Relaxed surfaces of CuGeAsTe (Pca21)

Miller indices refer to the conventional cell with roughly a = 7.1 Å, b = 8.3 Å, c = 6.7 Å. A slab's termination, or an adsorbate's site, needn't be the most stable one. Unless it was free, the lattice is the bulk crystal's, which may come from another functional.

A (010) slab (8 As, 8 Cu, 8 Ge and 8 Te atoms), relaxed in r2SCAN:
32
Lattice="6.7257 0 0 0 7.0216 0 0 0 28.6229" pbc="T T F"
Te 2.578 0.38 6.998
Te 5.941 3.131 6.998
Cu 0.211 0.905 7.634
Cu 3.574 2.606 7.634
As 2.484 4.055 9.093
As 5.846 6.478 9.093
Ge 6.675 4.134 9.267
Ge 3.312 6.398 9.267
Ge 6.683 0.635 11.103
Ge 3.32 2.876 11.103
As 2.478 0.549 11.289
As 5.841 2.962 11.289
Cu 6.691 4.084 13.16
Cu 3.328 6.448 13.16
Te 2.503 4.032 13.28
Te 5.866 6.501 13.28
Te 2.503 0.521 15.343
Te 5.866 2.99 15.343
Cu 6.691 0.574 15.463
Cu 3.328 2.937 15.463
As 2.478 4.06 17.334
As 5.841 6.472 17.334
Ge 6.683 4.146 17.52
Ge 3.32 6.387 17.52
Ge 6.675 0.623 19.356
Ge 3.312 2.887 19.356
As 2.484 0.544 19.53
As 5.846 2.967 19.53
Cu 0.211 4.415 20.989
Cu 3.574 6.117 20.989
Te 2.578 3.89 21.625
Te 5.941 6.642 21.625

A (100) slab (8 As, 8 Cu, 8 Ge and 8 Te atoms), relaxed in r2SCAN:
32
Lattice="6.7257 0 0 0 8.232 0 0 0 26.0698" pbc="T T F"
Te 6.063 2.959 7.104
As 5.84 7.151 7.148
Cu 3.693 2.772 7.783
Te 2.383 4.902 8.017
Cu 6.613 5.22 8.261
Ge 3.786 6.998 8.313
Ge 6.658 0.81 8.446
As 2.5 0.88 8.415
Cu 3.325 5.479 10.413
Ge 3.326 1.098 10.718
Te 5.872 5.197 10.723
As 5.866 1.189 10.792
Te 2.541 3.337 11.784
As 2.479 7.255 11.813
Cu 0.007 3.088 11.882
Ge 6.666 7.373 11.917
Cu 3.369 3.088 14.187
Ge 3.303 7.373 14.153
Te 5.903 3.337 14.286
As 5.842 7.255 14.256
As 2.503 1.189 15.278
Te 2.509 5.197 15.347
Ge 6.689 1.098 15.352
Cu 6.688 5.479 15.657
Ge 3.296 0.81 17.624
As 5.863 0.88 17.655
Cu 3.25 5.22 17.809
Ge 0.423 6.998 17.757
Te 5.746 4.902 18.053
Cu 0.331 2.772 18.287
As 2.477 7.151 18.922
Te 2.7 2.959 18.966

A (001) slab (8 As, 8 Cu, 8 Ge and 8 Te atoms), relaxed in r2SCAN with the first 16 atoms held:
32
Lattice="7.0216 0 0 0 8.232 0 0 0 25.1912" pbc="T T F"
As 2.963 1.109 10.493
Te 6.507 3.065 10.514
Te 2.996 5.167 10.514
As 6.473 7.123 10.493
Ge 0.639 0.892 11.335
Cu 4.087 2.982 11.336
Cu 0.576 5.25 11.336
Ge 4.149 7.34 11.335
As 0.548 1.109 13.856
Te 4.026 3.065 13.877
Te 0.515 5.167 13.877
As 4.059 7.123 13.856
Ge 2.872 0.892 14.698
Cu 6.445 2.982 14.698
Cu 2.934 5.25 14.698
Ge 6.383 7.34 14.698
As 0.465 1.063 7.111
Te 3.932 3.044 7.066
Te 0.422 5.188 7.066
As 3.976 7.169 7.111
Cu 6.335 2.976 7.941
Cu 2.825 5.256 7.941
Ge 2.758 0.87 7.989
Ge 6.269 7.362 7.989
As 2.954 0.945 17.155
As 6.465 7.287 17.155
Te 6.638 3.014 17.263
Te 3.127 5.218 17.263
Cu 4.145 2.928 17.386
Cu 0.634 5.304 17.386
Ge 0.751 0.828 18.377
Ge 4.262 7.404 18.377
